Relaxed structures: P-3m1 SrMg2Sb2(0001) on Pmc21 InGaN2(100) [wurtzite (11-20)]

5 cells of SrMg2Sb2(0001) on 3 of InGaN2(100), with [1-100] along [01-1]; the film is strained by +3.8% and −4.2% in the plane and +0.5% along its normal. The learned potential PET-MAD placed the film on the substrate, for up to three pairs of terminations. DFT then relaxed up to 6 Å on each side of the interface, with the rest of the substrate held and the rest of the film rigid, and the same atoms of each slab alone.

The interface (42 Ga, 42 In, 30 Mg, 84 N, 30 Sb and 15 Sr atoms), relaxed in r2SCAN+rVV10:
243
Lattice="5.4497 5.8485 0 -10.8993 5.8485 0 0 0 60.48" pbc="T T F"
N -3.558 2.066 7.791
N 1.891 2.066 7.791
N -6.283 3.784 7.787
N -0.834 3.784 7.787
N -3.558 7.915 7.791
N -6.283 9.632 7.787
Ga 0.09 2.215 8.114
Ga -2.634 3.635 8.113
Ga 2.816 3.635 8.113
Ga -5.36 8.063 8.114
Ga 0.09 8.063 8.114
Ga -2.634 9.484 8.113
In -5.47 4.876 9.424
In -0.02 4.876 9.424
In -8.194 6.823 9.425
In -2.745 6.823 9.425
In 2.705 6.823 9.425
In -5.47 10.724 9.424
N -0.578 1.088 9.531
N -8.751 4.763 9.531
N -3.301 4.763 9.531
N 2.149 4.763 9.531
N -6.027 6.936 9.531
N -0.577 6.936 9.531
Ga 0.01 2.002 11.204
N -3.494 2.067 11.153
N -6.217 3.783 11.15
Ga -2.714 3.847 11.203
N -0.767 3.783 11.15
Ga 2.736 3.847 11.203
N -8.943 7.915 11.153
Ga -5.44 7.85 11.204
N -3.494 7.915 11.153
Ga 0.01 7.85 11.204
N -6.217 9.631 11.15
Ga -2.714 9.695 11.203
N -0.553 1.078 12.838
N -8.728 4.771 12.838
In -5.448 4.837 12.838
N -3.278 4.771 12.838
In 0.001 4.837 12.838
N 2.172 4.771 12.838
In -8.173 6.86 12.838
N -6.003 6.926 12.838
In -2.724 6.86 12.838
N -0.553 6.926 12.838
In 2.726 6.86 12.838
In -5.449 10.685 12.838
Ga 0.008 1.987 14.509
N -3.499 2.085 14.509
N -6.223 3.763 14.509
N -0.774 3.763 14.509
Ga -2.717 3.862 14.509
Ga 2.732 3.862 14.509
Ga -5.442 7.835 14.509
Ga 0.008 7.835 14.509
N -8.948 7.934 14.509
N -3.499 7.934 14.509
N -6.223 9.612 14.509
Ga -2.717 9.71 14.509
N -0.553 1.078 16.179
N -8.728 4.771 16.179
In -5.448 4.837 16.179
N -3.278 4.771 16.179
In 0.001 4.837 16.179
N 2.172 4.771 16.179
In -8.173 6.86 16.179
N -6.003 6.926 16.179
In -2.724 6.86 16.179
N -0.553 6.926 16.179
In 2.726 6.86 16.179
In -5.449 10.685 16.179
Ga 0.008 1.987 17.85
N -3.499 2.085 17.85
N -6.223 3.763 17.85
N -0.774 3.763 17.85
Ga -2.717 3.862 17.85
Ga 2.732 3.862 17.85
Ga -5.442 7.835 17.85
Ga 0.008 7.835 17.85
N -8.948 7.934 17.85
N -3.499 7.934 17.85
N -6.223 9.612 17.85
Ga -2.717 9.71 17.85
N -0.553 1.078 19.52
N -8.728 4.771 19.52
In -5.448 4.837 19.52
N -3.278 4.771 19.52
In 0.001 4.837 19.52
N 2.172 4.771 19.52
In -8.173 6.86 19.52
N -6.003 6.926 19.52
In -2.724 6.86 19.52
N -0.553 6.926 19.52
In 2.726 6.86 19.52
In -5.449 10.685 19.52
Ga 0.008 1.987 21.191
N -3.499 2.085 21.191
N -6.223 3.763 21.191
N -0.774 3.763 21.191
Ga -2.717 3.862 21.191
Ga 2.732 3.862 21.191
Ga -5.442 7.835 21.191
Ga 0.008 7.835 21.191
N -8.948 7.934 21.191
N -3.499 7.934 21.191
N -6.223 9.612 21.191
Ga -2.717 9.71 21.191
N -0.553 1.078 22.862
N -8.728 4.771 22.862
In -5.448 4.837 22.862
N -3.278 4.771 22.862
In 0.001 4.837 22.862
N 2.172 4.771 22.862
In -8.173 6.86 22.862
N -6.003 6.926 22.862
In -2.724 6.86 22.862
N -0.553 6.926 22.862
In 2.726 6.86 22.862
In -5.449 10.685 22.862
Ga 0.008 1.987 24.532
N -3.499 2.085 24.532
N -6.223 3.763 24.532
N -0.774 3.763 24.532
Ga -2.717 3.862 24.532
Ga 2.732 3.862 24.532
Ga -5.442 7.835 24.532
Ga 0.008 7.835 24.532
N -8.948 7.934 24.532
N -3.499 7.934 24.532
N -6.223 9.612 24.532
Ga -2.717 9.71 24.532
N -6.004 6.925 26.148
N -0.582 1.075 26.175
N -8.739 4.776 26.168
In -5.453 4.839 26.208
N -3.281 4.769 26.174
In -0.024 4.821 26.225
N 2.151 4.783 26.17
In -8.167 6.851 26.201
In -2.733 6.87 26.232
N -0.554 6.916 26.194
In 2.699 6.873 26.217
In -5.458 10.688 26.213
Ga -0.013 1.941 27.845
Ga 2.701 3.853 27.805
Ga -5.464 7.829 27.825
Ga -2.714 9.741 27.832
N 1.916 2.092 27.855
N -6.228 3.743 27.88
N -0.822 3.719 27.918
Ga -2.769 3.888 27.851
Ga -0.045 7.813 27.888
N -3.513 7.976 27.896
N -6.242 9.626 27.913
N -3.528 2.077 27.964
N 2.073 4.684 29.427
N -8.657 4.869 29.421
N -3.381 4.887 29.381
N -6.059 6.919 29.357
N -0.556 0.99 29.457
In -5.538 4.924 29.517
In 2.757 6.705 29.503
In -8.132 6.946 29.53
N -0.661 6.91 29.486
In -0.089 4.828 29.569
In -5.323 10.596 29.595
In -2.873 6.978 29.675
Mg -3.196 4.004 31.127
Mg 2.84 3.96 31.155
Mg -0.371 1.87 31.29
Mg -8.224 4.505 31.364
Mg 0.021 7.232 31.358
Sb -4.697 8.463 31.906
Sb -5.665 3.944 32.41
Sb -0.962 4.732 32.413
Sb -8.772 7.369 32.383
Sb 2.792 6.502 32.474
Sr -5.257 11.167 34.211
Sr -6.284 6.596 34.32
Sr -2.103 7.733 34.26
Sr -3.08 3.112 34.516
Sr 1.356 4.179 34.498
Sb -0.51 2.245 36.387
Sb -8.139 4.584 36.387
Sb -3.78 5.754 36.387
Sb 0.58 6.924 36.387
Sb -7.049 9.263 36.387
Mg -5.58 3.754 37.292
Mg -1.22 4.924 37.292
Mg 3.139 6.094 37.292
Mg -8.85 7.263 37.292
Mg -4.49 8.433 37.292
Mg -0.523 2.285 39.286
Mg -8.152 4.625 39.286
Mg -3.793 5.794 39.286
Mg 0.567 6.964 39.286
Mg -7.062 9.303 39.286
Sb -5.592 3.792 40.192
Sb -1.233 4.962 40.192
Sb 3.127 6.132 40.192
Sb -8.862 7.301 40.192
Sb -4.502 8.471 40.192
Sr -3.051 3.021 42.222
Sr 1.309 4.191 42.222
Sr -6.321 6.53 42.222
Sr -1.961 7.7 42.222
Sr -5.231 11.209 42.222
Sb -0.51 2.245 44.25
Sb -8.139 4.584 44.25
Sb -3.78 5.754 44.25
Sb 0.58 6.924 44.25
Sb -7.049 9.263 44.25
Mg -5.58 3.754 45.155
Mg -1.22 4.924 45.155
Mg 3.139 6.094 45.155
Mg -8.85 7.263 45.155
Mg -4.49 8.433 45.155
Mg -0.523 2.285 47.149
Mg -8.152 4.625 47.149
Mg -3.793 5.794 47.149
Mg 0.567 6.964 47.149
Mg -7.062 9.303 47.149
Sb -5.592 3.792 48.055
Sb -1.233 4.962 48.055
Sb 3.127 6.132 48.055
Sb -8.862 7.301 48.055
Sb -4.502 8.471 48.055
Sr -3.043 2.99 50.059
Sr 1.317 4.16 50.059
Sr -6.313 6.499 50.059
Sr -1.953 7.669 50.059
Sr -5.223 11.178 50.059
Sb -0.503 2.225 52.182
Sb -8.133 4.565 52.182
Sb -3.773 5.734 52.182
Sb 0.587 6.904 52.182
Sb -7.043 9.243 52.182
Mg -5.57 3.723 52.746
Mg -1.21 4.893 52.746
Mg 3.149 6.063 52.746
Mg -8.84 7.232 52.746
Mg -4.48 8.402 52.746

The strained slab of P-3m1 SrMg2Sb2(0001) alone (30 Mg, 30 Sb and 15 Sr atoms), relaxed in r2SCAN+rVV10:
75
Lattice="5.4497 5.8485 0 -10.8993 5.8485 0 0 0 34.56" pbc="T T F"
Mg -0.546 2.293 6.756
Mg -8.177 4.633 6.755
Mg -3.817 5.803 6.753
Mg 0.543 6.972 6.756
Mg -7.086 9.311 6.758
Sb -5.614 3.792 7.321
Sb -1.256 4.962 7.322
Sb 3.106 6.132 7.324
Sb -8.884 7.3 7.325
Sb -4.525 8.471 7.319
Sr -3.079 3.031 9.445
Sr 1.281 4.202 9.444
Sr -6.347 6.541 9.446
Sr -1.989 7.713 9.443
Sr -5.258 11.221 9.445
Sb -0.526 2.223 11.448
Sb -8.156 4.563 11.448
Sb -3.796 5.732 11.448
Sb 0.564 6.902 11.448
Sb -7.066 9.242 11.448
Mg -5.596 3.733 12.353
Mg -1.237 4.902 12.353
Mg 3.123 6.072 12.353
Mg -8.866 7.242 12.353
Mg -4.507 8.411 12.353
Mg -0.539 2.264 14.347
Mg -8.169 4.603 14.347
Mg -3.809 5.773 14.347
Mg 0.551 6.942 14.347
Mg -7.079 9.282 14.347
Sb -5.609 3.771 15.253
Sb -1.249 4.94 15.253
Sb 3.111 6.11 15.253
Sb -8.879 7.28 15.253
Sb -4.519 8.449 15.253
Sr -3.067 2.999 17.283
Sr 1.292 4.169 17.283
Sr -6.337 6.508 17.283
Sr -1.978 7.678 17.283
Sr -5.247 11.187 17.283
Sb -0.526 2.223 19.311
Sb -8.156 4.563 19.311
Sb -3.796 5.732 19.311
Sb 0.564 6.902 19.311
Sb -7.066 9.242 19.311
Mg -5.596 3.733 20.216
Mg -1.237 4.902 20.216
Mg 3.123 6.072 20.216
Mg -8.866 7.242 20.216
Mg -4.507 8.411 20.216
Mg -0.539 2.264 22.21
Mg -8.169 4.603 22.21
Mg -3.809 5.773 22.21
Mg 0.551 6.942 22.21
Mg -7.079 9.282 22.21
Sb -5.609 3.771 23.116
Sb -1.249 4.94 23.116
Sb 3.111 6.11 23.116
Sb -8.879 7.28 23.116
Sb -4.519 8.449 23.116
Sr -3.059 2.968 25.12
Sr 1.3 4.138 25.12
Sr -6.329 6.477 25.12
Sr -1.97 7.647 25.12
Sr -5.239 11.156 25.12
Sb -0.519 2.204 27.243
Sb -8.149 4.543 27.243
Sb -3.789 5.713 27.243
Sb 0.571 6.882 27.243
Sb -7.059 9.222 27.243
Mg -5.587 3.702 27.807
Mg -1.227 4.871 27.807
Mg 3.133 6.041 27.807
Mg -8.856 7.211 27.807
Mg -4.497 8.38 27.807

The interface (42 Ga, 42 In, 30 Mg, 84 N, 30 Sb and 15 Sr atoms), relaxed in r2SCAN+rVV10:
243
Lattice="5.4497 5.8485 0 -10.8993 5.8485 0 0 0 60.48" pbc="T T F"
N -0.559 1.085 7.833
N -8.734 4.765 7.834
N -3.285 4.765 7.834
N 2.165 4.765 7.834
N -6.009 6.934 7.833
N -0.559 6.934 7.833
In -5.337 4.96 7.939
In 0.112 4.959 7.939
In -8.06 6.738 7.942
In -2.61 6.738 7.942
In 2.839 6.738 7.942
In -5.337 10.808 7.939
N -3.503 2.096 9.443
N 1.946 2.096 9.443
N -6.228 3.754 9.441
N -0.779 3.754 9.441
N -3.503 7.945 9.443
N -6.228 9.603 9.441
Ga 0.002 1.978 9.451
Ga -2.723 3.872 9.45
Ga 2.727 3.872 9.45
Ga -5.448 7.827 9.451
Ga 0.002 7.827 9.451
Ga -2.723 9.72 9.45
N -0.546 1.08 11.149
In -5.446 4.834 11.149
In 0.004 4.834 11.149
In -8.17 6.862 11.15
N -5.996 6.928 11.149
In -2.721 6.862 11.15
N -0.546 6.928 11.149
In 2.729 6.862 11.15
In -5.446 10.683 11.149
N -8.721 4.769 11.15
N -3.271 4.769 11.15
N 2.178 4.769 11.15
Ga 0.008 1.987 12.81
N -3.499 2.085 12.81
N -6.223 3.763 12.81
N -0.774 3.763 12.81
Ga -2.717 3.862 12.81
Ga 2.732 3.862 12.81
Ga -5.442 7.835 12.81
Ga 0.008 7.835 12.81
N -8.948 7.934 12.81
N -3.499 7.934 12.81
N -6.223 9.612 12.81
Ga -2.717 9.71 12.81
N -0.553 1.078 14.481
N -8.728 4.771 14.481
In -5.448 4.837 14.481
N -3.278 4.771 14.481
In 0.001 4.837 14.481
N 2.172 4.771 14.481
In -8.173 6.86 14.481
N -6.003 6.926 14.481
In -2.724 6.86 14.481
N -0.553 6.926 14.481
In 2.726 6.86 14.481
In -5.449 10.685 14.481
Ga 0.008 1.987 16.151
N -3.499 2.085 16.151
N -6.223 3.763 16.151
N -0.774 3.763 16.151
Ga -2.717 3.862 16.151
Ga 2.732 3.862 16.151
Ga -5.442 7.835 16.151
Ga 0.008 7.835 16.151
N -8.948 7.934 16.151
N -3.499 7.934 16.151
N -6.223 9.612 16.151
Ga -2.717 9.71 16.151
N -0.553 1.078 17.822
N -8.728 4.771 17.822
In -5.448 4.837 17.822
N -3.278 4.771 17.822
In 0.001 4.837 17.822
N 2.172 4.771 17.822
In -8.173 6.86 17.822
N -6.003 6.926 17.822
In -2.724 6.86 17.822
N -0.553 6.926 17.822
In 2.726 6.86 17.822
In -5.449 10.685 17.822
Ga 0.008 1.987 19.492
N -3.499 2.085 19.492
N -6.223 3.763 19.492
N -0.774 3.763 19.492
Ga -2.717 3.862 19.492
Ga 2.732 3.862 19.492
Ga -5.442 7.835 19.492
Ga 0.008 7.835 19.492
N -8.948 7.934 19.492
N -3.499 7.934 19.492
N -6.223 9.612 19.492
Ga -2.717 9.71 19.492
N -0.553 1.078 21.163
N -8.728 4.771 21.163
In -5.448 4.837 21.163
N -3.278 4.771 21.163
In 0.001 4.837 21.163
N 2.172 4.771 21.163
In -8.173 6.86 21.163
N -6.003 6.926 21.163
In -2.724 6.86 21.163
N -0.553 6.926 21.163
In 2.726 6.86 21.163
In -5.449 10.685 21.163
Ga 0.008 1.987 22.834
N -3.499 2.085 22.834
N -6.223 3.763 22.834
N -0.774 3.763 22.834
Ga -2.717 3.862 22.834
Ga 2.732 3.862 22.834
Ga -5.442 7.835 22.834
Ga 0.008 7.835 22.834
N -8.948 7.934 22.834
N -3.499 7.934 22.834
N -6.223 9.612 22.834
Ga -2.717 9.71 22.834
N -0.553 1.078 24.504
N -8.728 4.771 24.504
In -5.448 4.837 24.504
N -3.278 4.771 24.504
In 0.001 4.837 24.504
N 2.172 4.771 24.504
In -8.173 6.86 24.504
N -6.003 6.926 24.504
In -2.724 6.86 24.504
N -0.553 6.926 24.504
In 2.726 6.86 24.504
In -5.449 10.685 24.504
Ga 0.018 2.006 26.078
Ga -2.71 9.709 26.124
N -3.5 2.091 26.18
N -6.215 3.78 26.198
N -0.747 3.795 26.211
Ga -2.695 3.853 26.18
Ga 2.724 3.853 26.167
Ga -5.441 7.839 26.159
N -8.938 7.912 26.206
N -3.491 7.93 26.179
Ga 0.012 7.854 26.173
N -6.236 9.593 26.153
N -0.662 0.976 27.631
N -8.802 4.801 27.736
N 2.18 4.801 27.828
In -2.708 6.819 27.835
N -5.974 6.921 27.831
N -3.23 4.743 27.899
In -5.398 4.862 27.878
In 0.017 4.896 27.939
In -8.124 6.851 27.941
In 2.633 6.887 27.924
N -0.553 6.986 27.902
In -5.505 10.64 27.863
Ga 0.14 2.065 28.88
Ga -2.747 9.566 29.165
Ga 2.768 3.813 29.432
N 1.873 2.14 29.495
N -0.685 3.61 29.496
Ga -2.59 3.766 29.539
N -6.369 3.967 29.525
Ga -5.391 7.824 29.478
N -3.456 7.874 29.533
Ga -0.072 8.075 29.516
N -6.226 9.544 29.504
N -3.608 2.14 29.551
Mg -2.908 6.799 31.243
Mg 0.396 3.118 31.281
Mg -6.751 4.863 31.368
Mg 1.911 7.508 31.524
Mg -5.91 9.964 31.458
Sb 2.384 4.833 32.153
Sb -9.458 5.908 32.156
Sb -5.448 7.148 32.235
Sb -2.176 3.981 32.325
Sb -0.747 8.087 32.367
Sr -1.167 0.883 34.209
Sr -3.457 9.111 34.241
Sr -0.155 5.564 34.332
Sr -7.884 7.939 34.251
Sr -4.605 4.461 34.353
Sb 0.524 2.896 36.299
Sb -7.106 5.235 36.299
Sb -2.746 6.405 36.299
Sb 1.614 7.575 36.299
Sb -6.016 9.914 36.299
Mg -2.035 3.726 37.204
Mg 2.324 4.896 37.204
Mg -9.665 6.066 37.204
Mg -5.305 7.235 37.204
Mg -0.946 8.405 37.204
Mg 0.537 2.856 39.198
Mg -7.093 5.195 39.198
Mg -2.733 6.365 39.198
Mg 1.627 7.535 39.198
Mg -6.003 9.874 39.198
Sb -2.023 3.688 40.105
Sb 2.337 4.858 40.105
Sb -9.653 6.027 40.105
Sb -5.293 7.197 40.105
Sb -0.933 8.367 40.105
Sr -1.295 0.951 42.134
Sr -4.564 4.46 42.134
Sr -0.205 5.629 42.134
Sr -7.834 7.969 42.134
Sr -3.475 9.138 42.134
Sb 0.524 2.896 44.162
Sb -7.106 5.235 44.162
Sb -2.746 6.405 44.162
Sb 1.614 7.575 44.162
Sb -6.016 9.914 44.162
Mg -2.035 3.726 45.067
Mg 2.324 4.896 45.067
Mg -9.665 6.066 45.067
Mg -5.305 7.235 45.067
Mg -0.946 8.405 45.067
Mg 0.537 2.856 47.061
Mg -7.093 5.195 47.061
Mg -2.733 6.365 47.061
Mg 1.627 7.535 47.061
Mg -6.003 9.874 47.061
Sb -2.023 3.688 47.968
Sb 2.337 4.858 47.968
Sb -9.653 6.027 47.968
Sb -5.293 7.197 47.968
Sb -0.933 8.367 47.968
Sr -1.303 0.981 49.971
Sr -4.572 4.49 49.971
Sr -0.213 5.66 49.971
Sr -7.842 8 49.971
Sr -3.483 9.169 49.971
Sb 0.517 2.916 52.095
Sb -7.113 5.255 52.095
Sb -2.753 6.425 52.095
Sb 1.607 7.595 52.095
Sb -6.023 9.934 52.095
Mg -2.045 3.757 52.659
Mg 2.314 4.927 52.659
Mg -9.675 6.096 52.659
Mg -5.315 7.266 52.659
Mg -0.955 8.436 52.659
